Relaxed structures: Pbca PdSe2(001) on P-4m2 AlInAs2(112) [zincblende (110)]

3 cells of PdSe2(001) on 2 of AlInAs2(112), with [010] along [1-10]; the film is strained by −0.8% and −4.1% in the plane and +5.2% along its normal. The learned potential PET-MAD placed the film on the substrate, for up to three pairs of terminations. DFT then relaxed up to 6 Å on each side of the interface, with the rest of the substrate held and the rest of the film rigid, and the same atoms of each slab alone.

The interface (22 Al, 44 As, 22 In, 36 Pd and 72 Se atoms), relaxed in r2SCAN+rVV10:
196
Lattice="5.8546 0 0 0 16.621 0 0 0 60.48" pbc="T T F"
As 4.309 1.824 7.508
As 4.309 10.134 7.508
As 4.106 6.201 7.682
As 4.106 14.512 7.682
In 5.434 4.046 8.269
Al 5.421 8.14 8.314
In 5.434 12.356 8.269
Al 5.421 16.451 8.314
In 2.947 1.926 9.785
Al 2.928 6.101 9.838
As 1.459 8.08 9.832
In 2.947 10.237 9.785
Al 2.928 14.411 9.838
As 1.459 16.39 9.832
As 1.482 4.103 10.025
As 1.482 12.414 10.025
As 4.375 6.022 11.873
As 4.375 14.332 11.873
As 4.35 2.053 12.041
Al 5.842 4.028 12.003
In 5.83 8.201 12.009
As 4.35 10.363 12.041
Al 5.842 12.339 12.003
In 5.83 16.512 12.009
As 1.464 3.958 13.967
As 1.464 12.268 13.967
Al 2.927 1.97 14.056
In 2.927 6.125 14.056
As 1.464 8.292 14.145
Al 2.927 10.28 14.056
In 2.927 14.435 14.056
As 1.464 16.603 14.145
As 4.391 1.895 16.045
As 4.391 10.206 16.045
In 0 4.063 16.134
Al 0 8.218 16.134
In 0 12.373 16.134
Al 0 16.529 16.134
As 4.391 6.23 16.223
As 4.391 14.541 16.223
As 1.464 8.144 18.122
As 1.464 16.454 18.122
In 2.927 2.001 18.212
Al 2.927 6.156 18.212
In 2.927 10.311 18.212
Al 2.927 14.466 18.212
As 1.464 4.168 18.3
As 1.464 12.478 18.3
As 4.391 6.081 20.2
As 4.391 14.392 20.2
Al 0 4.093 20.289
In 0 8.249 20.289
Al 0 12.404 20.289
In 0 16.559 20.289
As 4.391 2.106 20.378
As 4.391 10.416 20.378
As 1.464 4.019 22.278
As 1.464 12.33 22.278
Al 2.927 2.031 22.367
In 2.927 6.187 22.367
Al 2.927 10.342 22.367
In 2.927 14.497 22.367
As 1.464 0.043 22.456
As 1.464 8.354 22.456
As 4.374 1.962 24.361
Al 0.013 8.28 24.443
As 4.347 10.233 24.381
In 5.824 12.382 24.411
Al 5.838 16.601 24.438
In 0.015 4.116 24.463
As 4.41 6.291 24.525
As 4.407 14.588 24.504
Al 2.891 14.526 26.439
As 1.455 16.508 26.44
As 1.47 8.169 26.454
In 2.929 2.042 26.556
As 1.525 4.253 26.623
Al 3.003 6.214 26.557
In 2.945 10.333 26.624
As 1.475 12.508 26.563
Al 5.463 12.407 28.096
In 5.466 8.244 28.296
Al 5.725 4.342 28.422
As 4.637 2.164 28.541
As 4.13 14.376 28.517
In 5.728 16.392 28.529
As 4.08 6.089 28.755
As 4.267 10.478 28.9
Se 3.492 2.301 30.8
Se 0.699 3.988 30.851
Se 3.363 13.613 31.13
Se 0.569 15.322 31.156
Pd 2.921 4.663 31.449
Se 3.521 8.228 31.425
Se 0.618 9.731 31.503
Pd 5.719 1.904 31.83
Pd 5.663 13.107 31.898
Pd 5.776 7.468 32.028
Pd 2.771 15.871 31.984
Se 5.1 5.16 32.372
Pd 2.792 10.328 32.376
Se 2.168 6.692 32.638
Se 4.985 16.431 32.738
Se 5.032 11.01 32.932
Se 2.001 12.593 32.938
Se 1.989 1.393 32.965
Se 4.895 2.516 35.217
Se 1.965 4.14 35.211
Se 4.898 8.041 35.21
Se 1.969 9.664 35.222
Se 4.89 13.603 35.238
Se 1.968 15.213 35.226
Pd 2.658 1.94 36.005
Pd 5.586 4.713 36.002
Pd 2.658 7.48 36.005
Pd 5.586 10.253 36.002
Pd 2.658 13.021 36.005
Pd 5.586 15.793 36.002
Se 0.415 1.363 36.791
Se 3.334 5.271 36.795
Se 0.415 6.904 36.791
Se 3.334 10.812 36.795
Se 0.415 12.444 36.791
Se 3.334 16.352 36.795
Se 3.343 2.51 39.281
Se 0.421 4.138 39.29
Se 3.343 8.05 39.281
Se 0.421 9.678 39.29
Se 3.343 13.59 39.281
Se 0.421 15.219 39.29
Pd 5.59 1.947 40.077
Pd 2.662 4.715 40.08
Pd 5.59 7.487 40.077
Pd 2.662 10.255 40.08
Pd 5.59 13.027 40.077
Pd 2.662 15.795 40.08
Se 1.986 1.385 40.872
Se 4.903 5.295 40.862
Se 1.986 6.925 40.872
Se 4.903 10.835 40.862
Se 1.986 12.465 40.872
Se 4.903 16.375 40.862
Se 4.899 2.521 43.368
Se 1.978 4.145 43.356
Se 4.899 8.062 43.368
Se 1.978 9.686 43.356
Se 4.899 13.602 43.368
Se 1.978 15.226 43.356
Pd 2.658 1.94 44.155
Pd 5.586 4.713 44.151
Pd 2.658 7.48 44.155
Pd 5.586 10.253 44.151
Pd 2.658 13.021 44.155
Pd 5.586 15.793 44.151
Se 0.415 1.363 44.94
Se 3.334 5.271 44.944
Se 0.415 6.904 44.94
Se 3.334 10.812 44.944
Se 0.415 12.444 44.94
Se 3.334 16.352 44.944
Se 3.343 2.51 47.43
Se 0.421 4.138 47.44
Se 3.343 8.05 47.43
Se 0.421 9.678 47.44
Se 3.343 13.59 47.43
Se 0.421 15.219 47.44
Pd 5.59 1.947 48.226
Pd 2.662 4.715 48.229
Pd 5.59 7.487 48.226
Pd 2.662 10.255 48.229
Pd 5.59 13.027 48.226
Pd 2.662 15.795 48.229
Se 1.98 1.373 49.004
Se 4.906 5.288 49.002
Se 1.98 6.913 49.004
Se 4.906 10.828 49.002
Se 1.98 12.454 49.004
Se 4.906 16.368 49.002
Se 4.823 2.514 51.439
Se 1.896 4.141 51.442
Se 4.823 8.055 51.439
Se 1.896 9.681 51.442
Se 4.823 13.595 51.439
Se 1.896 15.221 51.442
Pd 2.571 1.923 52.175
Pd 5.5 4.73 52.174
Pd 2.571 7.464 52.175
Pd 5.5 10.27 52.174
Pd 2.571 13.004 52.175
Pd 5.5 15.81 52.174
Se 0.339 1.377 53
Se 3.268 5.279 52.998
Se 0.339 6.917 53
Se 3.268 10.819 52.998
Se 0.339 12.457 53
Se 3.268 16.36 52.998

The strained slab of Pbca PdSe2(001) alone (36 Pd and 72 Se atoms), relaxed in r2SCAN+rVV10:
108
Lattice="5.8546 0 0 0 16.621 0 0 0 35.84" pbc="T T F"
Se 3.255 2.526 7
Se 0.327 4.146 7.002
Se 3.255 8.067 7.011
Se 0.328 9.684 7.011
Se 3.255 13.607 7.002
Se 0.328 15.226 7.001
Pd 5.478 1.967 7.827
Pd 2.551 4.702 7.83
Pd 5.478 7.507 7.837
Pd 2.551 10.244 7.837
Pd 5.478 13.049 7.83
Pd 2.551 15.784 7.828
Se 1.87 1.379 8.566
Se 4.797 5.29 8.571
Se 1.87 6.916 8.574
Se 4.797 10.835 8.574
Se 1.869 12.462 8.57
Se 4.797 16.373 8.568
Se 4.877 2.528 11.037
Se 1.947 4.144 11.031
Se 4.877 8.068 11.037
Se 1.947 9.685 11.031
Se 4.877 13.609 11.037
Se 1.947 15.226 11.03
Pd 2.642 1.953 11.816
Pd 5.569 4.726 11.812
Pd 2.642 7.493 11.816
Pd 5.569 10.266 11.812
Pd 2.642 13.034 11.816
Pd 5.569 15.806 11.812
Se 0.399 1.376 12.601
Se 3.318 5.284 12.605
Se 0.399 6.916 12.601
Se 3.318 10.825 12.605
Se 0.399 12.457 12.601
Se 3.318 16.365 12.605
Se 3.326 2.523 15.092
Se 0.405 4.151 15.101
Se 3.326 8.063 15.092
Se 0.405 9.691 15.101
Se 3.326 13.603 15.092
Se 0.405 15.232 15.101
Pd 5.574 1.96 15.888
Pd 2.646 4.728 15.891
Pd 5.574 7.5 15.888
Pd 2.646 10.268 15.891
Pd 5.574 13.04 15.888
Pd 2.646 15.808 15.891
Se 1.969 1.397 16.683
Se 4.887 5.308 16.673
Se 1.969 6.938 16.683
Se 4.887 10.848 16.673
Se 1.969 12.478 16.683
Se 4.887 16.388 16.673
Se 4.883 2.534 19.178
Se 1.962 4.158 19.166
Se 4.883 8.075 19.178
Se 1.962 9.699 19.166
Se 4.883 13.615 19.178
Se 1.962 15.239 19.166
Pd 2.642 1.953 19.965
Pd 5.569 4.726 19.962
Pd 2.642 7.493 19.965
Pd 5.569 10.266 19.962
Pd 2.642 13.034 19.965
Pd 5.569 15.806 19.962
Se 0.399 1.376 20.75
Se 3.318 5.284 20.755
Se 0.399 6.916 20.75
Se 3.318 10.825 20.755
Se 0.399 12.457 20.75
Se 3.318 16.365 20.755
Se 3.326 2.523 23.241
Se 3.326 8.063 23.241
Se 3.326 13.603 23.241
Se 0.405 4.151 23.25
Se 0.405 9.691 23.25
Se 0.405 15.232 23.25
Pd 5.574 1.96 24.037
Pd 2.646 4.728 24.04
Pd 5.574 7.5 24.037
Pd 2.646 10.268 24.04
Pd 5.574 13.04 24.037
Pd 2.646 15.808 24.04
Se 1.964 1.386 24.815
Se 4.89 5.301 24.812
Se 1.964 6.926 24.815
Se 4.89 10.841 24.812
Se 1.964 12.466 24.815
Se 4.89 16.381 24.812
Se 4.807 2.527 27.25
Se 4.807 8.068 27.25
Se 4.807 13.608 27.25
Se 1.88 4.153 27.252
Se 1.88 9.694 27.252
Se 1.88 15.234 27.252
Pd 2.555 1.936 27.986
Pd 5.484 4.742 27.984
Pd 2.555 7.477 27.986
Pd 5.484 10.283 27.984
Pd 2.555 13.017 27.986
Pd 5.484 15.823 27.984
Se 0.323 1.389 28.811
Se 3.252 5.292 28.809
Se 0.323 6.93 28.811
Se 3.252 10.832 28.809
Se 0.323 12.47 28.811
Se 3.252 16.372 28.809
